Relaxed structures from a DFT study of these cases:
- tricarbonyl(trimethylenemethane)ruthenium adsorbed on TiN(111), with a full layer of F in the places of the next N
- the reaction Ru(tmm)(CO)3 → Ru(tmm)(CO)2* + CO (Ru(tmm)(CO)3 = tricarbonyl(trimethylenemethane)ruthenium) on TiN(111), with a full layer of F in the places of the next N

They can include metastable forms and reference structures, such as a clean host or a free molecule. Learned potentials proposed many of the starting structures, and made any amorphous part.

A slab (C7F12H6N36O15RuTi48), relaxed in r2SCAN+rVV10 with the first 48 atoms held:
125
Lattice="10.3475 0 0 -5.1737 8.9612 0 0 0 30" pbc="T T F"
O 1.725 0 6
O 6.898 0 6
O -0.862 1.494 6
O 4.312 1.494 6
O 1.725 2.987 6
O 6.898 2.987 6
O -0.862 4.481 6
O 4.312 4.481 6
O -3.449 5.974 6
O 1.725 5.974 6
O -0.862 7.468 6
O 4.312 7.468 6
Ti 3.449 0 6.95
Ti 8.623 0 6.95
Ti 0.862 1.494 6.95
Ti 6.036 1.494 6.95
Ti -1.725 2.987 6.95
Ti 3.449 2.987 6.95
Ti 0.862 4.481 6.95
Ti 6.036 4.481 6.95
Ti -1.725 5.974 6.95
Ti 3.449 5.974 6.95
Ti -4.312 7.468 6.95
Ti 0.862 7.468 6.95
N 0 0 8.17
N 5.174 0 8.17
N 2.587 1.494 8.17
N 7.761 1.494 8.17
N 0 2.987 8.17
N 5.174 2.987 8.17
N -2.587 4.481 8.17
N 2.587 4.481 8.17
N 0 5.974 8.17
N 5.174 5.974 8.17
N -2.587 7.468 8.17
N 2.587 7.468 8.17
Ti 1.725 0 9.389
Ti 6.898 0 9.389
Ti -0.862 1.494 9.389
Ti 4.312 1.494 9.389
Ti 1.725 2.987 9.389
Ti 6.898 2.987 9.389
Ti -0.862 4.481 9.389
Ti 4.312 4.481 9.389
Ti -3.449 5.974 9.389
Ti 1.725 5.974 9.389
Ti -0.862 7.468 9.389
Ti 4.312 7.468 9.389
N 3.449 0 10.62
N 8.623 -0.001 10.619
N 0.863 1.493 10.62
N 6.036 1.493 10.621
N -1.725 2.987 10.62
N 3.449 2.987 10.619
N 0.862 4.48 10.62
N 6.036 4.48 10.62
N -1.725 5.974 10.619
N 3.449 5.974 10.62
N -4.311 7.467 10.621
N 0.862 7.467 10.62
Ti 0 0.002 11.869
Ti 5.174 0 11.869
Ti 2.588 1.495 11.868
Ti 7.763 1.494 11.868
Ti 0 2.987 11.869
Ti 5.174 2.989 11.869
Ti -2.586 4.482 11.87
Ti 2.589 4.481 11.869
Ti 0 5.976 11.868
Ti 5.174 5.974 11.869
Ti -2.585 7.468 11.87
Ti 2.588 7.469 11.868
N 1.725 0 13.081
N 4.311 1.495 13.078
N 9.486 1.49 13.075
N 1.725 2.985 13.082
N 6.899 2.987 13.081
N -0.864 4.479 13.08
N 4.31 4.48 13.077
N -3.449 5.973 13.084
N 1.722 5.974 13.08
N -0.863 7.467 13.077
N 4.31 7.466 13.08
N 1.725 8.959 13.082
Ti 8.624 -0.001 14.166
Ti 0.856 1.49 14.166
Ti 6.034 1.491 14.165
Ti 3.45 2.986 14.166
Ti 8.626 2.977 14.162
Ti 0.859 4.477 14.166
Ti 6.028 4.476 14.167
Ti -1.721 5.974 14.167
Ti 3.446 5.968 14.162
Ti 0.855 7.464 14.166
Ti 6.032 7.465 14.167
Ti -1.722 8.959 14.162
F -0.001 0.002 15.422
F 5.174 0.001 15.421
F 2.587 1.493 15.415
F 7.76 1.494 15.42
F 0 2.988 15.422
F 5.173 2.984 15.422
F -2.579 4.467 15.4
F 2.587 4.481 15.419
F 0.004 5.973 15.423
F 5.159 5.975 15.409
F -2.58 7.481 15.406
F 2.587 7.467 15.415
C -3.44 5.966 17.911
H 6.726 3.812 18.106
H 5.134 4.731 18.111
H -1.484 5.047 18.11
H -1.485 6.885 18.117
H 5.133 7.199 18.121
H -3.622 8.119 18.124
C 6.211 4.758 18.226
C -2.046 5.965 18.229
C -4.137 7.172 18.236
Ru -3.439 5.958 19.988
C 7.734 4.521 20.944
C 5.257 5.955 20.953
C -2.616 7.387 20.958
O 8.24 3.642 21.471
O 4.245 5.953 21.485
O -2.111 8.261 21.494

A slab (C7F12H6N36O15RuTi48), relaxed in r2SCAN+rVV10 with the first 48 atoms held:
125
Lattice="10.3475 0 0 -5.1737 8.9612 0 0 0 30" pbc="T T F"
O 1.725 0 6
O 6.898 0 6
O -0.862 1.494 6
O 4.312 1.494 6
O 1.725 2.987 6
O 6.898 2.987 6
O -0.862 4.481 6
O 4.312 4.481 6
O -3.449 5.974 6
O 1.725 5.974 6
O -0.862 7.468 6
O 4.312 7.468 6
Ti 3.449 0 6.95
Ti 8.623 0 6.95
Ti 0.862 1.494 6.95
Ti 6.036 1.494 6.95
Ti -1.725 2.987 6.95
Ti 3.449 2.987 6.95
Ti 0.862 4.481 6.95
Ti 6.036 4.481 6.95
Ti -1.725 5.974 6.95
Ti 3.449 5.974 6.95
Ti -4.312 7.468 6.95
Ti 0.862 7.468 6.95
N 0 0 8.17
N 5.174 0 8.17
N 2.587 1.494 8.17
N 7.761 1.494 8.17
N 0 2.987 8.17
N 5.174 2.987 8.17
N -2.587 4.481 8.17
N 2.587 4.481 8.17
N 0 5.974 8.17
N 5.174 5.974 8.17
N -2.587 7.468 8.17
N 2.587 7.468 8.17
Ti 1.725 0 9.389
Ti 6.898 0 9.389
Ti -0.862 1.494 9.389
Ti 4.312 1.494 9.389
Ti 1.725 2.987 9.389
Ti 6.898 2.987 9.389
Ti -0.862 4.481 9.389
Ti 4.312 4.481 9.389
Ti -3.449 5.974 9.389
Ti 1.725 5.974 9.389
Ti -0.862 7.468 9.389
Ti 4.312 7.468 9.389
N 3.449 0 10.62
N 0.863 1.493 10.62
N 6.036 1.493 10.621
N -1.725 2.987 10.619
N 3.449 2.986 10.619
N 0.862 4.48 10.621
N 6.037 4.48 10.62
N -1.725 5.974 10.62
N 3.449 5.974 10.619
N -4.311 7.467 10.621
N 0.862 7.467 10.62
N 3.449 8.96 10.619
Ti -0.001 0.002 11.869
Ti 5.173 0 11.87
Ti 2.589 1.494 11.869
Ti 7.764 1.495 11.868
Ti -0.001 2.988 11.868
Ti 5.173 2.989 11.868
Ti -2.585 4.482 11.869
Ti 2.589 4.481 11.868
Ti 0 5.976 11.87
Ti 5.173 5.974 11.869
Ti -2.584 7.469 11.87
Ti 2.588 7.469 11.869
N 4.309 1.492 13.082
N 9.484 1.493 13.072
N 1.725 2.984 13.082
N 6.899 2.988 13.083
N -0.864 4.481 13.08
N 4.31 4.479 13.07
N -3.448 5.972 13.084
N 1.725 5.975 13.084
N -0.863 7.466 13.075
N 4.309 7.467 13.081
N -3.448 8.96 13.082
N 1.724 8.959 13.082
Ti 8.624 0.003 14.162
Ti 0.852 1.488 14.162
Ti 6.033 1.491 14.166
Ti -1.72 2.979 14.162
Ti 3.453 2.991 14.163
Ti 0.859 4.478 14.166
Ti 6.024 4.477 14.164
Ti -1.721 5.976 14.168
Ti 3.454 5.963 14.164
Ti 0.852 7.464 14.168
Ti 6.033 7.464 14.166
Ti -1.722 8.951 14.168
F 5.174 0.004 15.42
F 2.588 1.503 15.402
F 7.766 1.505 15.419
F 0.008 2.977 15.421
F 5.175 2.987 15.424
F 2.585 4.479 15.421
F 7.752 4.477 15.403
F 0.005 5.973 15.42
F 5.175 5.976 15.424
F -2.59 7.464 15.418
F 2.593 7.462 15.403
F 5.162 8.96 15.422
O 7.236 0.035 17.888
O 1.586 0.276 17.88
O -0.977 4.231 17.883
C 8.112 0.603 18.355
C 0.659 0.753 18.35
C -0.922 3.189 18.352
Ru -0.83 1.517 19.28
C 9.599 0.126 21.034
C 8.277 2.145 21.036
C 0.338 2.28 21.032
H 7.361 1.578 21.15
H 1.312 1.82 21.144
H 8.189 3.218 21.149
H 0.305 3.357 21.145
H 3.54 8.475 21.148
H 5.374 8.578 21.145
C -0.827 1.517 21.358

A slab (C7F12H6N36O15RuTi48), relaxed in r2SCAN+rVV10 with the first 48 atoms held:
125
Lattice="10.3475 0 0 -5.1737 8.9612 0 0 0 30" pbc="T T F"
O 1.725 0 6
O 6.898 0 6
O -0.862 1.494 6
O 4.312 1.494 6
O 1.725 2.987 6
O 6.898 2.987 6
O -0.862 4.481 6
O 4.312 4.481 6
O -3.449 5.974 6
O 1.725 5.974 6
O -0.862 7.468 6
O 4.312 7.468 6
Ti 3.449 0 6.95
Ti 8.623 0 6.95
Ti 0.862 1.494 6.95
Ti 6.036 1.494 6.95
Ti -1.725 2.987 6.95
Ti 3.449 2.987 6.95
Ti 0.862 4.481 6.95
Ti 6.036 4.481 6.95
Ti -1.725 5.974 6.95
Ti 3.449 5.974 6.95
Ti -4.312 7.468 6.95
Ti 0.862 7.468 6.95
N 0 0 8.17
N 5.174 0 8.17
N 2.587 1.494 8.17
N 7.761 1.494 8.17
N 0 2.987 8.17
N 5.174 2.987 8.17
N -2.587 4.481 8.17
N 2.587 4.481 8.17
N 0 5.974 8.17
N 5.174 5.974 8.17
N -2.587 7.468 8.17
N 2.587 7.468 8.17
Ti 1.725 0 9.389
Ti 6.898 0 9.389
Ti -0.862 1.494 9.389
Ti 4.312 1.494 9.389
Ti 1.725 2.987 9.389
Ti 6.898 2.987 9.389
Ti -0.862 4.481 9.389
Ti 4.312 4.481 9.389
Ti -3.449 5.974 9.389
Ti 1.725 5.974 9.389
Ti -0.862 7.468 9.389
Ti 4.312 7.468 9.389
N 3.449 -0.001 10.622
N 8.624 0 10.62
N 0.862 1.493 10.619
N 6.035 1.493 10.619
N -1.724 2.986 10.622
N 3.45 2.987 10.62
N 0.862 4.48 10.619
N 6.035 4.48 10.619
N -1.724 5.974 10.62
N 3.45 5.974 10.622
N -4.312 7.468 10.619
N 0.861 7.467 10.619
Ti 0.002 0 11.869
Ti 5.178 0.001 11.869
Ti 2.586 1.497 11.868
Ti 7.758 1.493 11.869
Ti 0.004 2.989 11.869
Ti 5.176 2.987 11.868
Ti -2.588 4.484 11.869
Ti 2.584 4.479 11.869
Ti 0.002 5.974 11.868
Ti 5.178 5.976 11.87
Ti -2.589 7.467 11.87
Ti 2.585 7.471 11.869
N 6.895 -0.001 13.072
N -0.861 1.491 13.087
N 4.314 1.496 13.081
N 1.724 2.987 13.073
N 6.896 2.984 13.077
N -0.859 4.479 13.08
N 4.313 4.479 13.087
N 1.72 5.972 13.077
N 6.896 5.974 13.075
N -0.862 7.465 13.087
N 4.314 7.468 13.082
N -3.452 8.959 13.078
Ti 3.443 0.003 14.163
Ti 0.873 1.495 14.164
Ti 6.04 1.485 14.166
Ti 3.437 2.982 14.166
Ti 8.616 2.988 14.165
Ti 0.867 4.472 14.166
Ti 6.047 4.479 14.165
Ti -1.736 5.964 14.165
Ti 3.439 5.976 14.163
Ti -4.307 7.461 14.169
Ti 0.871 7.468 14.166
Ti 3.435 8.953 14.164
F 10.339 0.014 15.395
F 2.59 1.494 15.429
F 7.764 1.494 15.422
F -0.002 2.985 15.417
F 5.173 2.988 15.409
F -2.584 4.477 15.431
F 2.59 4.484 15.423
F -0.002 5.974 15.409
F 5.164 5.961 15.404
F -2.569 7.469 15.41
F 2.587 7.466 15.43
F -0.003 8.96 15.417
C 5.994 7.498 17.924
H 1.002 0.692 18.114
H 6.175 5.346 18.144
H -2.58 6.265 18.139
H 4.038 6.581 18.131
H 4.038 8.419 18.118
H -2.58 8.734 18.122
C 4.6 7.501 18.241
C -3.657 8.707 18.236
C 6.691 6.293 18.253
Ru 5.991 7.513 20.001
C 5.162 6.087 20.971
C -2.704 7.519 20.965
C 5.163 8.952 20.951
O 9.831 0.871 21.477
O 4.655 5.214 21.508
O -1.694 7.524 21.499

A slab (C7F12H6N36O15RuTi48), relaxed in r2SCAN+rVV10 with the first 48 atoms held:
125
Lattice="10.3475 0 0 -5.1737 8.9612 0 0 0 30" pbc="T T F"
O 1.725 0 6
O 6.898 0 6
O -0.862 1.494 6
O 4.312 1.494 6
O 1.725 2.987 6
O 6.898 2.987 6
O -0.862 4.481 6
O 4.312 4.481 6
O -3.449 5.974 6
O 1.725 5.974 6
O -0.862 7.468 6
O 4.312 7.468 6
Ti 3.449 0 6.95
Ti 8.623 0 6.95
Ti 0.862 1.494 6.95
Ti 6.036 1.494 6.95
Ti -1.725 2.987 6.95
Ti 3.449 2.987 6.95
Ti 0.862 4.481 6.95
Ti 6.036 4.481 6.95
Ti -1.725 5.974 6.95
Ti 3.449 5.974 6.95
Ti -4.312 7.468 6.95
Ti 0.862 7.468 6.95
N 0 0 8.17
N 5.174 0 8.17
N 2.587 1.494 8.17
N 7.761 1.494 8.17
N 0 2.987 8.17
N 5.174 2.987 8.17
N -2.587 4.481 8.17
N 2.587 4.481 8.17
N 0 5.974 8.17
N 5.174 5.974 8.17
N -2.587 7.468 8.17
N 2.587 7.468 8.17
Ti 1.725 0 9.389
Ti 6.898 0 9.389
Ti -0.862 1.494 9.389
Ti 4.312 1.494 9.389
Ti 1.725 2.987 9.389
Ti 6.898 2.987 9.389
Ti -0.862 4.481 9.389
Ti 4.312 4.481 9.389
Ti -3.449 5.974 9.389
Ti 1.725 5.974 9.389
Ti -0.862 7.468 9.389
Ti 4.312 7.468 9.389
N 3.45 -0.001 10.619
N 8.623 0 10.623
N 0.861 1.494 10.62
N 6.036 1.492 10.619
N -1.723 2.986 10.619
N 3.449 2.987 10.622
N 0.862 4.479 10.618
N 6.035 4.481 10.62
N -1.725 5.974 10.623
N 3.45 5.974 10.62
N 0.862 7.468 10.62
N 6.035 7.467 10.619
Ti 0.005 0 11.87
Ti 5.175 0.002 11.868
Ti 2.585 1.49 11.868
Ti 7.759 1.498 11.87
Ti 0.002 2.988 11.869
Ti 5.179 2.987 11.869
Ti 2.584 4.485 11.869
Ti 7.759 4.477 11.869
Ti 0.005 5.974 11.868
Ti 5.174 5.976 11.869
Ti -2.589 7.472 11.868
Ti 2.586 7.465 11.871
N 6.894 0 13.087
N -0.861 1.496 13.089
N 4.314 1.488 13.082
N 1.719 2.986 13.084
N 6.897 2.984 13.065
N -0.861 4.476 13.081
N 4.312 4.484 13.087
N 1.725 5.972 13.066
N 6.895 5.974 13.084
N -0.861 7.469 13.086
N 4.313 7.463 13.084
N -3.45 8.959 13.065
Ti 0.872 1.474 14.17
Ti 6.04 1.505 14.17
Ti 3.446 2.98 14.159
Ti 8.601 2.988 14.166
Ti 0.864 4.492 14.164
Ti 6.046 4.464 14.163
Ti -1.725 5.967 14.165
Ti 3.431 5.975 14.171
Ti 0.872 7.448 14.167
Ti -4.307 7.48 14.166
Ti -1.744 8.959 14.163
Ti 3.448 8.955 14.168
F 2.606 1.497 15.426
F 7.766 1.492 15.42
F -0.004 2.995 15.391
F 5.16 3.001 15.424
F -2.586 4.486 15.43
F 2.583 4.464 15.422
F -0.004 5.973 15.428
F 5.184 5.97 15.392
F -2.582 7.464 15.423
F 2.587 7.475 15.427
F -0.006 8.955 15.394
F 5.17 8.959 15.424
O 5.772 1.552 17.891
O 1.072 1.817 17.85
O 3.642 5.75 17.871
C 1.999 2.286 18.33
C 3.585 4.71 18.342
C 4.895 2.121 18.354
Ru 3.486 3.038 19.271
C 3.39 1.646 21.023
C 4.719 3.66 21.035
C 2.31 3.804 21.016
H 4.273 1.03 21.142
H 2.439 1.14 21.127
H 1.334 3.346 21.121
H 4.809 4.733 21.15
H 2.346 4.88 21.131
H 5.631 3.09 21.154
C 3.471 3.036 21.349

A slab (C7F12H6N36O15RuTi48), relaxed in r2SCAN+rVV10 with the first 48 atoms held:
125
Lattice="10.3475 0 0 -5.1737 8.9612 0 0 0 30" pbc="T T F"
O 1.725 0 6
O 6.898 0 6
O -0.862 1.494 6
O 4.312 1.494 6
O 1.725 2.987 6
O 6.898 2.987 6
O -0.862 4.481 6
O 4.312 4.481 6
O -3.449 5.974 6
O 1.725 5.974 6
O -0.862 7.468 6
O 4.312 7.468 6
Ti 3.449 0 6.95
Ti 8.623 0 6.95
Ti 0.862 1.494 6.95
Ti 6.036 1.494 6.95
Ti -1.725 2.987 6.95
Ti 3.449 2.987 6.95
Ti 0.862 4.481 6.95
Ti 6.036 4.481 6.95
Ti -1.725 5.974 6.95
Ti 3.449 5.974 6.95
Ti -4.312 7.468 6.95
Ti 0.862 7.468 6.95
N 0 0 8.17
N 5.174 0 8.17
N 2.587 1.494 8.17
N 7.761 1.494 8.17
N 0 2.987 8.17
N 5.174 2.987 8.17
N -2.587 4.481 8.17
N 2.587 4.481 8.17
N 0 5.974 8.17
N 5.174 5.974 8.17
N -2.587 7.468 8.17
N 2.587 7.468 8.17
Ti 1.725 0 9.389
Ti 6.898 0 9.389
Ti -0.862 1.494 9.389
Ti 4.312 1.494 9.389
Ti 1.725 2.987 9.389
Ti 6.898 2.987 9.389
Ti -0.862 4.481 9.389
Ti 4.312 4.481 9.389
Ti -3.449 5.974 9.389
Ti 1.725 5.974 9.389
Ti -0.862 7.468 9.389
Ti 4.312 7.468 9.389
N 3.449 0 10.621
N 8.623 -0.001 10.618
N 0.862 1.493 10.62
N 6.036 1.494 10.621
N -1.725 2.987 10.621
N 3.449 2.987 10.619
N 0.863 4.481 10.621
N 6.036 4.48 10.62
N -1.725 5.974 10.618
N 3.448 5.974 10.621
N -4.311 7.468 10.621
N 0.862 7.466 10.62
Ti 5.175 0 11.869
Ti 10.346 0.001 11.869
Ti 2.588 1.498 11.869
Ti 7.763 1.492 11.869
Ti 0.001 2.987 11.87
Ti 5.171 2.988 11.869
Ti -2.585 4.484 11.868
Ti 2.589 4.479 11.87
Ti -0.002 5.976 11.869
Ti 5.175 5.975 11.869
Ti -2.585 7.466 11.868
Ti 2.587 7.471 11.868
N 1.724 0 13.087
N 4.309 1.494 13.08
N 9.482 1.491 13.075
N 1.726 2.986 13.08
N 6.897 2.987 13.086
N -0.866 4.481 13.078
N 4.31 4.478 13.077
N -3.447 5.974 13.078
N 1.724 5.973 13.087
N -0.863 7.464 13.075
N 4.31 7.469 13.078
N 1.726 8.958 13.078
Ti 0.851 1.498 14.165
Ti 6.032 1.482 14.164
Ti -1.718 2.981 14.166
Ti 3.448 2.986 14.169
Ti 0.854 4.47 14.165
Ti 6.029 4.486 14.164
Ti -1.725 5.972 14.166
Ti 3.458 5.971 14.164
Ti 0.854 7.47 14.166
Ti 6.03 7.459 14.166
Ti -1.716 8.954 14.164
Ti 3.448 8.959 14.166
F 0.002 0 15.418
F 2.579 1.479 15.402
F 7.758 1.495 15.418
F -0.002 2.988 15.431
F 5.192 2.986 15.403
F 2.578 4.495 15.406
F 7.758 4.479 15.414
F 0.002 5.973 15.418
F 5.175 5.977 15.43
F -2.588 7.47 15.417
F 2.586 7.465 15.414
F 0.001 8.96 15.429
C 3.496 2.982 17.924
H 3.674 0.828 18.124
H 5.268 1.744 18.121
H 1.539 2.068 18.134
H 1.544 3.907 18.136
H 5.275 4.211 18.123
H 3.686 5.135 18.129
C 4.192 1.773 18.24
C 2.104 2.986 18.25
C 4.198 4.187 18.243
Ru 3.504 2.98 20.001
C 2.675 1.549 20.964
C 5.159 2.973 20.96
C 2.685 4.414 20.967
O 2.167 0.674 21.495
O 6.172 2.969 21.489
O 2.182 5.292 21.501

A slab (C7F12H6N36O15RuTi48), relaxed in r2SCAN+rVV10 with the first 48 atoms held:
125
Lattice="10.3475 0 0 -5.1737 8.9612 0 0 0 30" pbc="T T F"
O 1.725 0 6
O 6.898 0 6
O -0.862 1.494 6
O 4.312 1.494 6
O 1.725 2.987 6
O 6.898 2.987 6
O -0.862 4.481 6
O 4.312 4.481 6
O -3.449 5.974 6
O 1.725 5.974 6
O -0.862 7.468 6
O 4.312 7.468 6
Ti 3.449 0 6.95
Ti 8.623 0 6.95
Ti 0.862 1.494 6.95
Ti 6.036 1.494 6.95
Ti -1.725 2.987 6.95
Ti 3.449 2.987 6.95
Ti 0.862 4.481 6.95
Ti 6.036 4.481 6.95
Ti -1.725 5.974 6.95
Ti 3.449 5.974 6.95
Ti -4.312 7.468 6.95
Ti 0.862 7.468 6.95
N 0 0 8.17
N 5.174 0 8.17
N 2.587 1.494 8.17
N 7.761 1.494 8.17
N 0 2.987 8.17
N 5.174 2.987 8.17
N -2.587 4.481 8.17
N 2.587 4.481 8.17
N 0 5.974 8.17
N 5.174 5.974 8.17
N -2.587 7.468 8.17
N 2.587 7.468 8.17
Ti 1.725 0 9.389
Ti 6.898 0 9.389
Ti -0.862 1.494 9.389
Ti 4.312 1.494 9.389
Ti 1.725 2.987 9.389
Ti 6.898 2.987 9.389
Ti -0.862 4.481 9.389
Ti 4.312 4.481 9.389
Ti -3.449 5.974 9.389
Ti 1.725 5.974 9.389
Ti -0.862 7.468 9.389
Ti 4.312 7.468 9.389
N 3.449 0.001 10.62
N 0.863 1.492 10.618
N 6.036 1.493 10.621
N -1.725 2.987 10.621
N 3.449 2.986 10.619
N 0.862 4.481 10.621
N 6.036 4.48 10.618
N -1.724 5.972 10.619
N 3.449 5.974 10.621
N -4.312 7.468 10.621
N 0.862 7.467 10.618
N 3.449 8.96 10.619
Ti 0.001 0.003 11.87
Ti 2.585 1.496 11.869
Ti 7.762 1.493 11.87
Ti 0.003 2.985 11.867
Ti 5.175 2.991 11.866
Ti -2.588 4.482 11.869
Ti 2.588 4.48 11.871
Ti 0.001 5.978 11.869
Ti 5.176 5.972 11.87
Ti -2.585 7.467 11.866
Ti 2.585 7.47 11.866
Ti 0.002 8.959 11.87
N 1.722 0.001 13.079
N -0.861 1.489 13.077
N 4.311 1.493 13.085
N 1.725 2.982 13.077
N 6.898 2.989 13.081
N -0.863 4.48 13.084
N 4.313 4.48 13.077
N 1.722 5.975 13.081
N 6.897 5.969 13.075
N -0.86 7.466 13.076
N 4.31 7.467 13.085
N 1.722 8.958 13.076
Ti 8.613 0.002 14.164
Ti 0.858 1.494 14.169
Ti 6.041 1.489 14.165
Ti 3.445 2.992 14.164
Ti 8.624 2.974 14.164
Ti 0.867 4.469 14.164
Ti 6.031 4.479 14.168
Ti -1.732 5.98 14.161
Ti 3.445 5.965 14.165
Ti -4.304 7.46 14.162
Ti 0.859 7.468 14.169
Ti -1.728 8.949 14.162
F 5.166 0.01 15.414
F 2.599 1.492 15.407
F 7.761 1.494 15.427
F -0.002 2.989 15.422
F 5.172 2.984 15.413
F -2.573 4.481 15.405
F 2.587 4.481 15.426
F -0.007 5.962 15.405
F 5.169 5.985 15.415
F -2.587 7.469 15.437
F 2.59 7.467 15.414
F 5.168 8.95 15.405
O 1.271 0.774 17.911
O 6.419 5.053 17.902
O 0.17 7.423 17.902
C -3.391 5.944 18.376
C -0.871 7.402 18.375
C -3.382 8.834 18.385
Ru -2.542 7.384 19.31
C -1.836 6.168 21.054
C -3.927 7.372 21.07
C -1.839 8.581 21.067
H 2.819 0.564 21.188
H -2.349 5.221 21.163
H -0.758 6.141 21.162
H 5.86 6.451 21.179
H -4.49 8.289 21.191
H -0.762 8.609 21.175
C -2.533 7.372 21.388

A slab (C6F12H6N36O14RuTi48), relaxed in r2SCAN+rVV10 with the first 48 atoms held:
123
Lattice="10.3475 0 0 -5.1737 8.9612 0 0 0 30" pbc="T T F"
O 1.725 0 6
O 6.898 0 6
O -0.862 1.494 6
O 4.311 1.494 6
O 1.725 2.987 6
O 6.898 2.987 6
O -0.862 4.481 6
O 4.311 4.481 6
O -3.449 5.974 6
O 1.725 5.974 6
O -0.862 7.468 6
O 4.312 7.468 6
Ti 3.449 0 6.95
Ti 8.623 0 6.95
Ti 0.862 1.494 6.95
Ti 6.036 1.494 6.95
Ti -1.725 2.987 6.95
Ti 3.449 2.987 6.95
Ti 0.862 4.481 6.95
Ti 6.036 4.481 6.95
Ti -1.725 5.974 6.95
Ti 3.449 5.974 6.95
Ti -4.311 7.468 6.95
Ti 0.862 7.468 6.95
N 0 0 8.169
N 5.174 0 8.169
N 2.587 1.494 8.169
N 7.761 1.494 8.169
N 0 2.987 8.169
N 5.174 2.987 8.169
N -2.587 4.481 8.169
N 2.587 4.481 8.169
N 0 5.974 8.169
N 5.174 5.974 8.169
N -2.587 7.468 8.169
N 2.587 7.468 8.169
Ti 1.725 0 9.389
Ti 6.898 0 9.389
Ti -0.862 1.494 9.389
Ti 4.311 1.494 9.389
Ti 1.725 2.987 9.389
Ti 6.898 2.987 9.389
Ti -0.862 4.481 9.389
Ti 4.311 4.481 9.389
Ti -3.449 5.974 9.389
Ti 1.725 5.974 9.389
Ti -0.862 7.468 9.389
Ti 4.312 7.468 9.389
N 8.623 -0.001 10.623
N 0.861 1.494 10.618
N 6.035 1.493 10.62
N -1.724 2.987 10.621
N 3.45 2.987 10.622
N 0.861 4.479 10.619
N 6.035 4.48 10.618
N -1.725 5.973 10.622
N 3.45 5.975 10.62
N 0.862 7.468 10.618
N 6.035 7.467 10.619
N -1.723 8.96 10.62
Ti 0.005 0.003 11.869
Ti 5.178 0 11.869
Ti 2.584 1.492 11.861
Ti 7.757 1.497 11.865
Ti 0.002 2.986 11.873
Ti 5.181 2.989 11.874
Ti 2.584 4.484 11.868
Ti 7.756 4.478 11.871
Ti 0.006 5.975 11.863
Ti 5.177 5.975 11.863
Ti -2.589 7.47 11.872
Ti 2.583 7.467 11.874
N -0.859 1.495 13.09
N 4.315 1.491 13.088
N 1.717 2.986 13.074
N 6.894 2.987 13.071
N -0.861 4.476 13.09
N 4.314 4.48 13.086
N 1.724 5.974 13.065
N 6.895 5.972 13.076
N -0.86 7.47 13.085
N 4.312 7.466 13.089
N -3.451 8.958 13.062
N 1.721 8.958 13.08
Ti 8.617 0 14.166
Ti 0.882 1.477 14.164
Ti 6.049 1.494 14.167
Ti 3.43 2.985 14.165
Ti 8.6 2.984 14.167
Ti 0.879 4.492 14.167
Ti 6.046 4.475 14.169
Ti -1.732 5.975 14.166
Ti 3.432 5.964 14.167
Ti -4.298 7.468 14.165
Ti 0.868 7.45 14.164
Ti -1.748 8.96 14.165
F 2.591 1.495 15.427
F 0.007 2.981 15.373
F 5.16 2.979 15.392
F -2.58 4.491 15.421
F 2.591 4.479 15.426
F -0.004 5.977 15.414
F 5.17 5.979 15.398
F -2.582 7.468 15.426
F 2.59 7.47 15.424
F -0.007 8.959 15.391
F 5.174 8.959 15.407
F 7.768 1.491 15.487
H 1.288 8.244 17.58
H 3.785 8.159 17.593
Ru 7.792 1.804 17.897
C -1.135 3.037 17.993
C 6.468 3.143 17.966
O 5.681 3.967 18.131
O -0.285 3.79 18.187
C 6.515 0.007 18.385
C 3.771 8.888 18.396
H 9.888 0.103 18.898
H 5.581 0.244 18.878
C 7.732 0.134 19.111
C 7.767 1.303 19.966
H 8.688 1.533 20.489
H 6.858 1.593 20.48
